Relaxed surfaces of GdFeNi4 (Cmmm)

Miller indices refer to the conventional cell with roughly a = 4.9 Å, b = 8.5 Å, c = 4.0 Å. A slab's termination, or an adsorbate's site, needn't be the most stable one. Unless it was free, the lattice is the bulk crystal's, which may come from another functional.

A (110) slab (3 Fe, 3 Gd and 12 Ni atoms, net moment 7.7 μB), relaxed in r2SCAN with the first 6 atoms held:
18
Lattice="3.957 0 0 0 4.857 0 0 0 26.8166" pbc="T T F"
Gd 0 2.274 11.982
Ni 1.979 4.703 11.982
Ni 0 4.664 13.42
Fe 1.979 0.983 14.127
Ni 1.979 3.412 14.127
Ni 0 2.159 14.835
Ni 1.979 2.505 7.788
Gd 0 4.847 7.752
Ni 0 2.38 9.124
Ni 1.979 1.116 9.81
Fe 1.979 3.565 9.838
Ni 0 4.738 10.514
Ni 1.979 2.141 16.29
Gd 0 4.526 16.269
Ni 0 2.057 17.891
Ni 1.979 0.753 18.292
Fe 1.979 3.214 18.477
Ni 0 4.571 18.958

A (010) slab (3 Fe, 3 Gd and 12 Ni atoms, net moment 7.5 μB), relaxed in r2SCAN with the first 6 atoms held:
18
Lattice="3.957 0 0 0 5.0087 0 0 0 26.492" pbc="T T F"
Fe 1.979 0 11.852
Gd 0 2.504 11.852
Ni 0 0 13.224
Ni 1.979 1.252 13.932
Ni 1.979 3.757 13.932
Ni 0 2.504 14.64
Gd 0 0 7.777
Fe 1.979 2.504 7.768
Ni 0 2.504 8.986
Ni 1.979 1.236 9.758
Ni 1.979 3.773 9.758
Ni 0 0 10.472
Gd 0 0 15.997
Fe 1.979 2.504 16.045
Ni 0 2.504 17.72
Ni 1.979 1.198 17.979
Ni 1.979 3.811 17.979
Ni 0 0 18.562

A (001) slab (3 Fe, 3 Gd and 12 Ni atoms, net moment 8 μB), relaxed in r2SCAN with the first 6 atoms held:
18
Lattice="4.857 0 0 -2.2743 4.2916 0 0 0 25.2726" pbc="T T F"
Gd 0 0 11.647
Ni 2.467 1.438 11.647
Ni 0.115 2.854 11.647
Ni 2.428 0 13.626
Ni -1.137 2.146 13.626
Fe 1.291 2.146 13.626
Gd 0 0 7.74
Ni 2.411 1.472 7.746
Ni 0.172 2.819 7.746
Ni 2.428 0 9.658
Ni -1.137 2.146 9.658
Fe 1.291 2.146 9.681
Gd 0 0 15.641
Ni 2.447 1.451 15.601
Ni 0.136 2.841 15.601
Ni 2.428 0 17.502
Ni -1.137 2.146 17.502
Fe 1.291 2.146 17.614

A (201) slab (10 Fe, 10 Gd and 40 Ni atoms, net moment 25.5 μB), relaxed in r2SCAN:
60
Lattice="6.2648 0 0 -1.4722 12.4429 0 0 0 25.9608" pbc="T T F"
Fe -1.272 12.265 7.786
Ni 2.077 0.772 8.825
Ni -0.064 1.888 8.834
Gd 1.69 4.09 8.791
Ni 3.742 6.13 8.776
Ni -0.858 7.977 8.783
Gd 0.97 10.239 8.753
Ni 4.288 10.265 8.81
Ni 2.928 12.276 8.842
Ni 4.894 4.033 8.872
Ni 1.386 7.091 8.862
Fe 3.979 2.023 9.715
Fe 3.262 8.243 9.753
Ni 1.844 2.139 10.808
Ni 2.404 6.211 10.847
Ni -1.091 9.321 10.846
Ni 2.903 10.36 10.803
Gd 0 0.003 10.898
Ni 3.117 0.006 10.873
Ni 5.887 3.131 10.873
Ni 3.633 4.114 10.885
Gd 5.507 6.236 10.906
Ni 1.136 8.333 10.88
Fe 1.499 4.235 11.92
Fe 0.772 10.447 11.912
Ni 1.928 0.136 12.986
Ni 0.633 2.221 12.98
Gd 3.765 2.221 12.98
Ni 5.603 4.306 12.975
Ni 3.391 5.343 12.994
Ni 1.181 6.378 12.974
Ni -0.103 8.443 12.98
Gd 3.029 8.443 12.98
Ni 4.878 10.507 12.987
Ni 2.668 11.542 12.967
Fe 6.032 0.207 14.041
Fe 5.287 6.438 14.049
Ni 3.898 0.328 15.076
Ni 1.644 1.311 15.088
Gd 1.266 4.439 15.063
Ni 4.414 4.436 15.088
Ni 0.885 7.564 15.115
Ni 4.923 8.552 15.081
Gd 0.552 10.649 15.054
Ni 3.654 10.674 15.114
Ni 5.687 2.303 15.153
Ni 3.156 6.525 15.158
Fe 3.552 2.419 16.246
Fe 2.797 8.642 16.208
Ni 2.637 0.41 17.089
Ni 1.33 2.554 17.127
Ni 5.454 3.671 17.136
Ni 3.131 4.609 17.119
Ni 4.672 9.794 17.099
Gd 5.841 0.352 17.17
Ni 1.77 6.62 17.151
Gd 5.089 6.647 17.208
Ni 0.652 8.908 17.177
Ni 2.316 10.755 17.184
Fe 1.066 4.62 18.175

A (131) slab (10 Fe, 10 Gd and 40 Ni atoms, net moment 24.7 μB), relaxed in r2SCAN:
60
Lattice="8.5887 0 0 -0.1743 9.284 0 0 0 25.7241" pbc="T T F"
Ni 0.074 0.502 7.972
Gd 0.011 3.307 8.729
Ni 1.294 8.044 8.739
Gd 4.225 8.002 8.749
Fe 2.191 1.097 8.751
Ni 6.557 1.104 8.817
Ni 2.949 3.443 8.786
Ni 5.633 3.433 8.785
Ni 2.149 5.711 8.842
Fe 6.429 5.681 8.781
Ni 7.095 8.021 8.756
Ni 4.304 1.654 9.706
Ni -0.068 6.294 9.709
Ni 7.091 4.607 10.749
Ni 2.707 9.253 10.744
Gd 0.002 0.004 10.814
Ni 2.125 2.333 10.775
Fe 6.386 2.332 10.784
Ni 1.331 4.628 10.81
Fe 2.026 6.97 10.785
Ni 6.304 6.953 10.785
Ni 5.527 9.267 10.798
Gd 4.215 4.648 10.855
Ni 8.505 2.938 11.809
Ni 4.123 7.578 11.822
Ni 7.042 1.257 12.828
Ni 1.383 1.279 12.87
Gd 4.21 1.268 12.86
Fe 2.016 3.59 12.862
Ni 6.311 3.59 12.862
Ni 2.65 5.9 12.854
Ni 5.58 5.923 12.896
Gd 8.412 5.912 12.864
Ni 1.929 8.232 12.862
Fe 6.224 8.232 12.862
Ni 4.116 4.242 13.915
Ni 8.324 8.885 13.902
Fe 2.007 0.21 14.939
Ni 6.318 0.227 14.939
Gd 8.407 2.532 14.869
Ni 2.701 2.551 14.914
Ni 1.907 4.847 14.949
Fe 6.236 4.847 14.94
Gd 4.031 7.176 14.91
Ni 6.921 7.197 14.926
Ni 5.531 2.573 14.975
Ni 1.151 7.21 14.98
Ni 4.101 0.886 16.015
Ni 8.317 5.526 16.018
Ni 1.884 1.468 16.882
Fe 6.193 1.499 16.943
Ni 1.084 3.736 16.938
Ni 6.988 3.746 16.939
Ni 6.065 6.076 16.907
Gd 4.022 3.873 16.996
Fe 1.842 6.083 16.973
Ni 2.564 8.42 16.985
Ni 5.352 8.443 16.968
Gd 8.223 8.462 16.975
Ni 3.959 6.678 17.752

A (100) slab (10 Fe, 10 Gd and 40 Ni atoms, net moment 25 μB), relaxed in r2SCAN:
60
Lattice="7.9141 0 0 0 8.3231 0 0 0 27.9018" pbc="T T F"
Ni 5.936 2.069 7.885
Ni 5.936 6.254 7.885
Fe 1.979 4.162 8.911
Fe 5.936 4.162 8.941
Gd 4.014 0 8.982
Gd 7.857 0 8.982
Ni 3.959 2.826 9.033
Ni 7.912 2.826 9.033
Ni 3.959 5.497 9.033
Ni 7.912 5.497 9.033
Ni 5.936 2.031 10.221
Ni 1.979 2.096 10.16
Ni 1.979 6.227 10.16
Ni 5.936 6.292 10.221
Fe 1.979 0 11.393
Ni 0.009 1.356 11.415
Ni 3.948 1.356 11.415
Ni 0.009 6.967 11.415
Ni 3.948 6.967 11.415
Fe 5.936 0 11.48
Gd 3.96 4.162 11.476
Gd 7.911 4.162 11.476
Ni 1.979 2.079 12.685
Ni 5.936 2.072 12.709
Ni 1.979 6.244 12.685
Ni 5.936 6.251 12.709
Fe 1.979 4.162 13.946
Gd 0 0 13.951
Gd 3.957 0 13.951
Ni 0 2.79 13.951
Ni 3.957 2.79 13.951
Fe 5.936 4.162 13.956
Ni 0 5.534 13.951
Ni 3.957 5.534 13.951
Ni 1.979 2.072 15.193
Ni 5.936 2.079 15.216
Ni 5.936 6.244 15.216
Ni 1.979 6.251 15.193
Fe 1.979 0 16.422
Gd 0.003 4.162 16.426
Gd 3.954 4.162 16.426
Fe 5.936 0 16.509
Ni 3.967 1.356 16.487
Ni 7.905 1.356 16.487
Ni 3.967 6.967 16.487
Ni 7.905 6.967 16.487
Ni 1.979 2.031 17.681
Ni 5.936 2.096 17.742
Ni 5.936 6.227 17.742
Ni 1.979 6.292 17.681
Gd 0.057 0 18.92
Gd 3.9 0 18.92
Ni 0.002 2.826 18.869
Ni 3.955 2.826 18.869
Ni 0.002 5.497 18.869
Ni 3.955 5.497 18.869
Fe 1.979 4.162 18.961
Fe 5.936 4.162 18.991
Ni 1.979 2.069 20.017
Ni 1.979 6.254 20.017

A (041) slab (12 Fe, 12 Gd and 48 Ni atoms, net moment 30.3 μB), relaxed in r2SCAN:
72
Lattice="9.2856 0 0 2.7018 9.6463 0 0 0 26.43" pbc="T T F"
Gd 9.095 0.056 7.926
Ni 4.64 1.311 8.422
Ni 5.962 6.125 8.436
Fe 2.351 1.959 8.674
Ni 6.994 1.981 8.734
Ni 7.587 4.314 8.716
Fe 3.681 6.76 8.671
Ni 8.297 6.84 8.708
Ni 9.002 9.146 8.73
Ni 9.34 2.686 8.922
Ni 10.638 7.325 8.927
Gd 6.116 8.698 9.504
Gd 4.776 3.86 9.562
Ni 9.495 5.147 9.917
Ni 8.004 0.354 10.249
Ni 1.063 1.004 10.422
Ni 3.097 8.235 10.425
Fe 5.712 0.999 10.48
Ni 1.781 3.414 10.468
Ni 2.462 5.803 10.47
Fe 7.125 5.81 10.464
Ni 3.413 1.626 10.741
Ni 4.805 6.48 10.716
Gd 8.111 2.946 11.373
Gd 9.452 7.738 11.369
Ni 3.472 4.223 12.033
Ni 4.82 9.057 11.957
Ni 4.451 0.05 12.302
Fe 9.123 0.047 12.313
Ni 5.128 2.463 12.306
Ni 5.809 4.876 12.295
Fe 10.435 4.88 12.256
Ni 6.487 7.291 12.293
Ni 6.802 0.689 12.599
Ni 8.149 5.525 12.609
Gd 2.175 1.99 13.225
Gd 3.541 6.812 13.205
Ni 6.853 3.277 13.821
Ni 8.201 8.113 13.831
Ni 8.516 1.511 14.137
Ni 9.193 3.926 14.135
Ni 9.875 6.339 14.124
Fe 5.879 8.755 14.117
Ni 10.551 8.752 14.128
Fe 4.568 3.922 14.174
Ni 2.245 4.579 14.397
Ni 3.598 9.391 14.473
Gd 5.551 1.064 15.061
Gd 6.891 5.855 15.057
Ni 0.912 2.322 15.714
Ni 2.304 7.175 15.689
Ni 2.62 0.567 16.005
Ni 3.255 2.999 15.96
Fe 7.877 2.992 15.966
Ni 3.936 5.388 15.962
Ni 4.654 7.798 16.008
Fe 9.29 7.802 15.95
Ni 6.998 8.448 16.181
Ni 5.507 3.655 16.513
Gd 8.886 0.104 16.926
Gd 10.226 4.942 16.868
Ni 4.365 1.477 17.503
Ni 5.662 6.116 17.508
Ni 6.705 1.962 17.722
Ni 7.415 4.488 17.714
Ni 8.009 6.821 17.696
Ni 8.702 9.303 17.7
Fe 2.036 2.042 17.759
Fe 3.366 6.842 17.756
Ni 9.04 2.677 17.994
Ni 10.362 7.491 18.008
Gd 5.907 8.746 18.504

A (221) slab (12 Fe, 12 Gd and 48 Ni atoms, net moment 30.9 μB), relaxed in r2SCAN:
72
Lattice="4.857 0 0 -0.3083 18.0055 0 0 0 26.6977" pbc="T T F"
Gd 4.817 0.112 7.892
Ni 2.409 4.073 8.492
Ni -0.167 13.125 8.469
Fe 3.519 6.215 8.61
Fe 0.985 15.23 8.631
Ni 2.396 1.712 8.719
Ni -0.107 10.726 8.729
Ni 3.399 15.226 8.732
Ni 1.03 6.105 8.753
Ni -0.002 8.246 9.027
Ni 2.128 17.274 8.967
Gd -0.009 3.536 9.629
Gd 2.276 12.505 9.567
Ni 2.343 7.711 9.971
Ni -0.172 16.665 10.176
Fe 3.537 9.701 10.439
Fe 1.297 0.728 10.545
Ni 3.726 0.725 10.535
Ni 1.14 9.74 10.516
Ni -0.15 14.235 10.538
Ni 2.424 5.25 10.554
Ni -0.124 11.808 10.831
Ni 2.464 2.81 10.857
Gd -0.013 6.967 11.435
Gd 2.281 15.963 11.474
Ni 0.124 2.119 12.117
Ni 2.41 11.116 12.061
Ni 2.434 8.667 12.346
Fe 1.297 4.195 12.442
Ni 3.726 4.187 12.42
Ni 1.146 13.187 12.392
Fe 3.568 13.196 12.401
Ni -0.159 17.701 12.419
Ni -0.106 15.268 12.748
Ni 2.482 6.248 12.77
Gd 0.001 10.421 13.314
Gd 2.582 1.447 13.383
Ni 0.101 5.621 13.927
Ni 2.38 14.606 13.95
Fe 1.286 7.674 14.256
Ni 3.714 7.681 14.278
Ni 2.433 12.173 14.278
Ni 1.128 16.687 14.306
Fe 3.563 16.677 14.297
Ni 0.149 3.201 14.352
Ni 0.173 0.753 14.636
Ni 2.458 9.749 14.581
Gd -0.007 13.911 15.224
Gd 2.596 4.902 15.263
Ni 0.119 9.058 15.841
Ni 2.707 0.06 15.866
Ni 0.159 6.619 16.144
Ni 1.443 2.129 16.182
Fe 1.286 11.141 16.153
Ni 3.714 11.143 16.163
Ni 2.424 15.639 16.16
Fe 3.902 2.168 16.259
Ni 2.447 13.209 16.522
Ni 0.24 4.157 16.726
Gd 2.592 8.333 17.068
Gd -0.002 17.369 17.13
Ni 2.584 3.622 17.671
Ni 0.146 12.599 17.731
Ni 1.552 5.764 17.945
Ni 2.69 1.142 17.969
Ni 0.187 10.156 17.979
Ni 3.733 14.648 17.966
Fe 3.921 5.653 18.087
Fe 1.289 14.644 18.067
Ni 0.174 7.796 18.206
Ni 2.441 16.749 18.229
Gd 2.623 11.756 18.805

A (021) slab (8 Fe, 8 Gd and 32 Ni atoms, net moment 20.3 μB), relaxed in r2SCAN:
48
Lattice="5.0087 0 0 0 11.485 0 0 0 26.8505" pbc="T T F"
Fe 2.504 10.073 7.815
Ni 2.504 0.907 8.282
Ni 0 6.703 8.347
Ni 1.235 8.604 9.13
Ni 3.774 8.604 9.13
Gd 0 0.068 9.158
Ni 1.214 2.811 9.212
Ni 3.795 2.811 9.212
Gd 2.504 5.801 9.179
Ni 0 4.769 9.94
Ni 2.504 10.472 10.079
Fe 2.504 1.372 10.571
Fe 0 7.096 10.595
Ni 2.504 3.742 11.034
Ni 0 9.464 11.057
Gd 0 2.751 11.977
Ni 1.252 5.591 11.975
Ni 3.756 5.591 11.975
Gd 2.504 8.476 12.007
Ni 1.247 11.343 11.992
Ni 3.762 11.343 11.992
Ni 2.504 1.727 12.944
Ni 0 7.475 12.95
Fe 2.504 4.086 13.417
Fe 0 9.836 13.433
Ni 0 0.711 13.907
Ni 2.504 6.447 13.9
Gd 0 5.447 14.843
Ni 1.257 2.58 14.859
Ni 3.751 2.58 14.859
Ni 1.252 8.331 14.875
Ni 3.757 8.331 14.875
Gd 2.504 11.172 14.874
Ni 2.504 4.459 15.794
Ni 0 10.18 15.816
Fe 0 1.065 16.279
Fe 2.504 6.826 16.256
Ni 0 3.451 16.771
Ni 2.504 9.154 16.911
Ni 1.291 11.111 17.638
Ni 3.718 11.111 17.638
Gd 2.504 2.369 17.692
Ni 1.269 5.319 17.72
Ni 3.74 5.319 17.72
Gd 0 8.121 17.671
Ni 2.504 7.22 18.504
Ni 0 1.531 18.569
Fe 0 3.85 19.035

A (130) slab (10 Fe, 10 Gd and 40 Ni atoms, net moment 25.8 μB), relaxed in r2SCAN:
60
Lattice="7.9141 0 0 0 8.5887 0 0 0 27.5146" pbc="T T F"
Fe 5.936 2.375 7.814
Ni 5.936 6.498 7.92
Gd 4.016 0.03 8.942
Gd 7.855 0.03 8.942
Ni 0.012 2.936 8.95
Ni 3.945 2.936 8.95
Ni 0.029 5.62 8.934
Ni 3.928 5.62 8.934
Ni 5.936 4.329 9.022
Ni 1.979 4.245 9.078
Ni 1.979 2.095 10.066
Ni 5.936 2.085 10.11
Fe 1.979 6.378 10.092
Fe 5.936 6.434 10.158
Ni 3.959 1.342 11.32
Ni 7.912 1.342 11.32
Ni 0.006 7.088 11.281
Ni 3.951 7.088 11.281
Ni 1.979 8.502 11.262
Ni 5.936 8.517 11.337
Gd 0.004 4.221 11.382
Gd 3.953 4.221 11.382
Fe 1.979 2.004 12.501
Ni 1.979 6.334 12.544
Fe 5.936 2.014 12.557
Ni 5.936 6.338 12.573
Ni 0.004 2.655 13.725
Ni 3.953 2.655 13.725
Ni 1.979 4.114 13.742
Ni 5.936 4.126 13.773
Ni 3.961 5.585 13.79
Ni 7.91 5.585 13.79
Gd 0 8.414 13.757
Gd 3.957 8.414 13.757
Ni 1.979 1.902 14.942
Ni 5.936 1.906 14.971
Fe 1.979 6.226 14.958
Fe 5.936 6.236 15.013
Gd 3.961 4.019 16.133
Gd 7.911 4.019 16.133
Ni 3.963 1.152 16.233
Ni 7.908 1.152 16.233
Ni 0.002 6.898 16.195
Ni 3.955 6.898 16.195
Ni 1.979 8.312 16.178
Ni 5.936 8.327 16.252
Fe 1.979 1.806 17.356
Fe 5.936 1.862 17.422
Ni 5.936 6.145 17.449
Ni 1.979 6.155 17.404
Ni 5.936 3.995 18.437
Ni 1.979 3.911 18.493
Ni 3.986 2.62 18.581
Ni 7.885 2.62 18.581
Ni 3.969 5.304 18.565
Ni 7.902 5.304 18.565
Gd 0.059 8.21 18.573
Gd 3.898 8.21 18.573
Ni 1.979 1.742 19.594
Fe 1.979 5.865 19.701
